Relaxed structures: Fd-3m C(110) on F-43m NbFeSb(110)

8 cells of C(110) on 3 of NbFeSb(110), with [001] along [1-1-2]; the film is strained by +1.7% and +1.7% in the plane and −0.1% along its normal. The learned potential PET-MAD placed the film on the substrate, for up to three pairs of terminations. DFT then relaxed up to 6 Å on each side of the interface, with the rest of the substrate held and the rest of the film rigid, and the same atoms of each slab alone.

The interface (C176Fe33H16Nb33Sb33), relaxed in r2SCAN+rVV10:
291
Lattice="4.1792 5.9102 0 -8.3583 5.9102 0 0 0 50.4" pbc="T T F"
Sb -4.182 3.039 7.02
Sb -0.003 3.039 7.02
Sb -4.182 8.949 7.02
Nb -0.002 0.054 7.312
Nb -4.181 5.965 7.312
Nb -0.002 5.965 7.312
Fe -2.087 1.48 7.373
Fe -6.266 7.39 7.373
Fe -2.087 7.39 7.373
Nb -2.089 2.962 9.214
Nb 2.09 2.962 9.214
Nb -2.089 8.872 9.214
Fe -4.179 4.489 9.28
Fe 0 4.489 9.28
Sb -6.269 5.913 9.35
Sb -2.09 5.913 9.35
Sb 2.09 5.913 9.35
Fe -4.179 10.399 9.28
Nb 0.001 0.015 11.409
Fe -2.09 1.488 11.418
Sb -4.18 2.97 11.351
Sb -0.001 2.97 11.351
Nb -4.178 5.925 11.409
Nb 0.001 5.925 11.409
Fe -6.269 7.399 11.418
Fe -2.09 7.399 11.418
Sb -4.18 8.88 11.351
Nb -2.09 2.955 13.473
Nb 2.09 2.955 13.473
Fe -4.179 4.433 13.473
Fe 0 4.433 13.473
Sb -6.269 5.91 13.473
Sb -2.09 5.91 13.473
Sb 2.09 5.91 13.473
Nb -2.09 8.865 13.473
Fe -4.179 10.343 13.473
Nb 0 0 15.563
Fe -2.09 1.478 15.563
Sb -4.179 2.955 15.563
Sb 0 2.955 15.563
Nb -4.179 5.91 15.563
Nb 0 5.91 15.563
Fe -6.269 7.388 15.563
Fe -2.09 7.388 15.563
Sb -4.179 8.865 15.563
Nb -2.09 2.955 17.652
Nb 2.09 2.955 17.652
Fe -4.179 4.433 17.652
Fe 0 4.433 17.652
Sb -6.269 5.91 17.652
Sb -2.09 5.91 17.652
Sb 2.09 5.91 17.652
Nb -2.09 8.865 17.652
Fe -4.179 10.343 17.652
Nb 0 0 19.742
Fe -2.09 1.478 19.742
Sb -4.179 2.955 19.742
Sb 0 2.955 19.742
Nb -4.179 5.91 19.742
Nb 0 5.91 19.742
Fe -6.269 7.388 19.742
Fe -2.09 7.388 19.742
Sb -4.179 8.865 19.742
Nb -2.09 2.955 21.831
Nb 2.09 2.955 21.831
Fe -4.179 4.433 21.831
Fe 0 4.433 21.831
Sb -6.269 5.91 21.831
Sb -2.09 5.91 21.831
Sb 2.09 5.91 21.831
Nb -2.09 8.865 21.831
Fe -4.179 10.343 21.831
Sb -0.018 2.934 23.874
Nb -4.153 5.893 23.923
Nb 4.142 5.885 23.929
Fe -6.269 7.391 23.895
Sb -4.133 8.847 23.9
Sb -0.018 8.842 23.912
Nb 0.007 5.89 23.955
Fe -2.085 7.362 23.952
Fe 2.083 7.368 23.979
Sb -6.281 5.886 25.94
Nb -6.272 8.848 25.858
Nb -2.08 2.964 25.963
Fe -4.14 4.397 26.001
Fe -0.043 4.426 25.966
Fe -4.184 10.315 25.992
Sb -2.087 5.969 26.084
Nb -2.046 8.896 26.1
Sb 2.075 5.913 26.188
Sb 0.108 2.82 27.855
Sb -4.369 8.758 27.932
Sb -3.918 3.015 28.121
Nb -4.258 5.892 28.095
Fe -6.254 7.207 28.055
Fe -2.047 7.654 28.229
Nb -4.003 11.544 28.244
Nb -0.17 5.707 28.299
Fe 2.241 7.262 28.419
C -1.364 4.102 29.917
C 2.774 5.599 29.908
C -4.923 10.074 29.922
C 0.646 2.541 30.004
C -0.911 2.603 29.987
C -2.893 4.189 29.98
C 1.24 5.573 29.981
C -7.086 7.047 29.955
C -5.58 6.962 29.995
C -0.848 7.028 29.988
C 0.75 6.993 29.986
C -1.377 8.447 29.999
C -2.847 8.607 29.964
C -3.41 10.073 29.973
C -4.976 5.578 30.062
C -3.479 5.563 30.052
C 1.246 3.364 31.145
C -5.002 7.815 31.126
C -5.546 9.269 31.12
C -1.387 1.86 31.212
C -3.447 3.354 31.167
C -5.548 4.806 31.195
C -0.841 4.819 31.196
C 0.719 4.813 31.189
C -7.645 6.28 31.187
C -2.905 6.34 31.191
C -1.357 6.283 31.204
C 3.332 6.305 31.185
C -3.446 7.798 31.151
C 1.251 7.794 31.196
C -0.813 9.277 31.171
C -2.912 10.752 31.212
C -0.84 2.614 32.449
C 0.731 2.606 32.435
C -2.926 4.102 32.441
C -1.366 4.087 32.449
C -5.011 5.569 32.446
C 1.249 5.56 32.447
C 2.814 5.562 32.44
C 0.723 7.044 32.447
C -7.1 7.051 32.431
C -5.534 7.052 32.427
C -2.926 8.532 32.432
C -1.358 8.513 32.439
C -5.017 10.004 32.424
C -3.449 10.002 32.448
C -3.446 5.584 32.45
C -0.835 7.041 32.45
C -1.36 1.877 33.696
C -3.449 3.354 33.696
C 1.252 3.354 33.696
C -5.539 4.832 33.696
C -0.838 4.832 33.696
C 0.73 4.832 33.696
C -7.629 6.31 33.696
C -2.928 6.309 33.696
C -1.36 6.31 33.696
C 3.341 6.309 33.696
C -5.017 7.787 33.696
C -3.45 7.787 33.696
C 1.252 7.787 33.696
C -5.539 9.265 33.696
C -0.838 9.264 33.696
C -2.928 10.742 33.696
C -0.838 2.615 34.953
C 0.73 2.616 34.953
C -2.928 4.093 34.953
C -1.36 4.093 34.953
C -5.017 5.57 34.953
C -3.45 5.571 34.953
C 1.252 5.57 34.953
C 2.819 5.571 34.953
C -7.107 7.048 34.953
C -5.539 7.048 34.953
C -0.838 7.048 34.953
C 0.73 7.048 34.953
C -2.928 8.525 34.953
C -1.36 8.526 34.953
C -5.017 10.003 34.953
C -3.449 10.004 34.953
C -1.36 1.877 36.209
C -3.449 3.354 36.209
C 1.252 3.354 36.209
C -5.539 4.832 36.209
C -0.838 4.832 36.209
C 0.73 4.832 36.209
C -7.629 6.31 36.209
C -2.928 6.309 36.209
C -1.36 6.31 36.209
C 3.341 6.309 36.209
C -5.017 7.787 36.209
C -3.45 7.787 36.209
C 1.252 7.787 36.209
C -5.539 9.265 36.209
C -0.838 9.264 36.209
C -2.928 10.742 36.209
C -0.838 2.615 37.466
C 0.73 2.616 37.466
C -2.928 4.093 37.466
C -1.36 4.093 37.466
C -5.017 5.57 37.466
C -3.45 5.571 37.466
C 1.252 5.57 37.466
C 2.819 5.571 37.466
C -7.107 7.048 37.466
C -5.539 7.048 37.466
C -0.838 7.048 37.466
C 0.73 7.048 37.466
C -2.928 8.525 37.466
C -1.36 8.526 37.466
C -5.017 10.003 37.466
C -3.449 10.004 37.466
C -1.36 1.877 38.722
C -3.449 3.354 38.722
C 1.252 3.354 38.722
C -5.539 4.832 38.722
C -0.838 4.832 38.722
C 0.73 4.832 38.722
C -7.629 6.31 38.722
C -2.928 6.309 38.722
C -1.36 6.31 38.722
C 3.341 6.309 38.722
C -5.017 7.787 38.722
C -3.45 7.787 38.722
C 1.252 7.787 38.722
C -5.539 9.265 38.722
C -0.838 9.264 38.722
C -2.928 10.742 38.722
C -0.838 2.615 39.973
C 0.73 2.616 39.973
C -2.928 4.093 39.973
C -1.36 4.093 39.973
C -5.017 5.57 39.973
C -3.449 5.571 39.973
C 1.252 5.57 39.973
C 2.82 5.571 39.973
C -7.107 7.048 39.973
C -5.539 7.049 39.973
C -0.838 7.048 39.973
C 0.73 7.049 39.973
C -2.928 8.525 39.973
C -1.36 8.526 39.973
C -5.017 10.003 39.973
C -3.449 10.004 39.973
C -1.362 1.874 41.228
C -3.451 3.351 41.228
C 1.254 3.358 41.227
C -5.541 4.829 41.228
C -0.835 4.835 41.227
C 0.728 4.829 41.228
C -7.631 6.306 41.228
C -2.925 6.313 41.227
C -1.362 6.306 41.228
C 3.344 6.313 41.227
C -5.014 7.79 41.227
C -3.451 7.784 41.228
C 1.255 7.79 41.227
C -5.541 9.262 41.228
C -0.835 9.268 41.227
C -2.925 10.746 41.227
C -0.824 2.636 42.448
C 0.717 2.598 42.447
C -2.913 4.114 42.448
C -1.373 4.076 42.447
C -5.003 5.591 42.448
C -3.462 5.553 42.447
C 1.266 5.591 42.448
C 2.806 5.553 42.447
C -5.552 7.031 42.447
C 0.717 7.031 42.447
C -7.092 7.069 42.448
C -0.824 7.069 42.448
C -2.913 8.546 42.448
C -1.373 8.508 42.447
C -5.003 10.024 42.448
C -3.462 9.986 42.447
H -1.163 2.151 43.367
H 1.063 3.082 43.363
H -3.252 3.628 43.367
H -1.027 4.56 43.363
H -5.342 5.106 43.367
H 0.927 5.106 43.367
H -3.116 6.037 43.363
H 3.153 6.037 43.363
H -7.431 6.583 43.367
H -1.162 6.583 43.367
H -5.206 7.515 43.363
H 1.063 7.515 43.363
H -3.252 8.061 43.367
H -1.026 8.992 43.363
H -5.342 9.538 43.367
H -3.116 10.47 43.363

The strained slab of Fd-3m C(110) alone (C176H16), relaxed in r2SCAN+rVV10:
192
Lattice="4.1792 5.9102 0 -8.3583 5.9102 0 0 0 26.88" pbc="T T F"
C 0.704 2.299 6.822
C -0.73 2.488 6.822
C -1.386 3.776 6.822
C -2.819 3.965 6.822
C -3.476 5.253 6.823
C 2.793 5.254 6.822
C -4.909 5.443 6.823
C 1.36 5.443 6.821
C -5.565 6.731 6.824
C 0.703 6.731 6.821
C -6.998 6.921 6.822
C -0.729 6.92 6.821
C -1.386 8.208 6.821
C -2.819 8.398 6.821
C -3.476 9.686 6.821
C -4.909 9.876 6.821
C -1.342 1.623 7.857
C -3.432 3.1 7.858
C 1.316 3.163 7.859
C -5.52 4.578 7.86
C -0.775 4.641 7.858
C 0.748 4.578 7.858
C -7.609 6.056 7.859
C -2.865 6.117 7.86
C -1.342 6.057 7.857
C 3.405 6.118 7.859
C -3.43 7.533 7.858
C -4.954 7.595 7.861
C 1.314 7.595 7.859
C -5.52 9.01 7.857
C -0.776 9.072 7.859
C -2.864 10.55 7.858
C -0.796 2.396 9.152
C 0.766 2.392 9.154
C -2.882 3.872 9.152
C -1.32 3.868 9.153
C -3.41 5.343 9.154
C 2.858 5.345 9.154
C -4.972 5.352 9.153
C 1.295 5.351 9.152
C -7.065 6.831 9.153
C -5.503 6.822 9.155
C -0.794 6.829 9.152
C 0.769 6.822 9.154
C -2.885 8.307 9.152
C -1.322 8.3 9.154
C -4.974 9.783 9.152
C -3.411 9.779 9.153
C -1.319 1.655 10.403
C -3.408 3.133 10.403
C 1.293 3.133 10.403
C -5.498 4.611 10.403
C -0.797 4.61 10.403
C 0.771 4.611 10.403
C -7.588 6.088 10.403
C -2.886 6.088 10.403
C -1.319 6.088 10.403
C 3.382 6.088 10.403
C -4.976 7.565 10.403
C -3.408 7.566 10.403
C 1.293 7.565 10.403
C -5.498 9.043 10.403
C -0.797 9.043 10.403
C -2.886 10.52 10.403
C -0.797 2.394 11.659
C 0.771 2.394 11.659
C -2.886 3.871 11.659
C -1.319 3.872 11.659
C -4.976 5.349 11.659
C -3.408 5.349 11.659
C 1.293 5.349 11.659
C 2.86 5.349 11.659
C -7.066 6.827 11.659
C -5.498 6.827 11.659
C -0.797 6.827 11.659
C 0.771 6.827 11.659
C -2.886 8.304 11.659
C -1.319 8.305 11.659
C -4.976 9.782 11.659
C -3.408 9.782 11.659
C -1.319 1.655 12.916
C -3.408 3.133 12.916
C 1.293 3.133 12.916
C -5.498 4.611 12.916
C -0.797 4.61 12.916
C 0.771 4.611 12.916
C -7.588 6.088 12.916
C -2.886 6.088 12.916
C -1.319 6.088 12.916
C 3.382 6.088 12.916
C -4.976 7.565 12.916
C -3.408 7.566 12.916
C 1.293 7.565 12.916
C -5.498 9.043 12.916
C -0.797 9.043 12.916
C -2.886 10.52 12.916
C -0.797 2.394 14.173
C 0.771 2.394 14.172
C -2.886 3.871 14.173
C -1.319 3.872 14.172
C -4.976 5.349 14.173
C -3.408 5.349 14.172
C 1.293 5.349 14.173
C 2.86 5.349 14.172
C -7.066 6.827 14.173
C -5.498 6.827 14.172
C -0.797 6.827 14.173
C 0.771 6.827 14.172
C -2.886 8.304 14.173
C -1.319 8.305 14.172
C -4.976 9.782 14.173
C -3.408 9.782 14.172
C -1.319 1.655 15.429
C -3.408 3.133 15.429
C 1.293 3.133 15.429
C -5.498 4.611 15.429
C -0.797 4.61 15.429
C 0.771 4.611 15.429
C -7.588 6.088 15.429
C -2.886 6.088 15.429
C -1.319 6.088 15.429
C 3.382 6.088 15.429
C -4.976 7.565 15.429
C -3.408 7.566 15.429
C 1.293 7.565 15.429
C -5.498 9.043 15.429
C -0.797 9.043 15.429
C -2.886 10.52 15.429
C -0.797 2.394 16.68
C 0.771 2.395 16.68
C -2.887 3.871 16.68
C -1.319 3.872 16.68
C -4.976 5.349 16.68
C -3.408 5.35 16.68
C 1.293 5.349 16.68
C 2.861 5.35 16.68
C -7.066 6.826 16.68
C -5.498 6.827 16.68
C -0.797 6.826 16.68
C 0.771 6.827 16.68
C -2.887 8.304 16.68
C -1.319 8.305 16.68
C -4.976 9.781 16.68
C -3.408 9.782 16.68
C -1.321 1.652 17.935
C -3.41 3.13 17.935
C 1.296 3.136 17.934
C -5.5 4.608 17.935
C -0.794 4.614 17.934
C 0.769 4.608 17.935
C -7.589 6.085 17.935
C -2.884 6.091 17.934
C -1.321 6.085 17.935
C 3.385 6.091 17.934
C -4.973 7.569 17.934
C -3.41 7.563 17.935
C 1.296 7.569 17.934
C -5.5 9.04 17.935
C -0.794 9.047 17.934
C -2.883 10.524 17.934
C -0.782 2.415 19.154
C 0.758 2.377 19.154
C -2.872 3.892 19.154
C -1.332 3.854 19.154
C -3.421 5.332 19.154
C 2.847 5.332 19.154
C -4.962 5.37 19.154
C 1.307 5.37 19.154
C -7.051 6.847 19.154
C -5.511 6.809 19.154
C -0.782 6.847 19.154
C 0.758 6.809 19.154
C -2.872 8.325 19.154
C -1.332 8.287 19.154
C -4.962 9.803 19.154
C -3.421 9.764 19.154
H -1.121 1.929 20.073
H 1.104 2.861 20.07
H -3.211 3.407 20.073
H -0.985 4.338 20.07
H -5.301 4.884 20.073
H 0.968 4.884 20.073
H -3.075 5.816 20.07
H 3.194 5.816 20.07
H -7.39 6.362 20.073
H -1.121 6.362 20.073
H -5.165 7.293 20.07
H 1.104 7.293 20.07
H -3.211 7.84 20.073
H -0.985 8.771 20.07
H -5.301 9.317 20.073
H -3.075 10.249 20.07
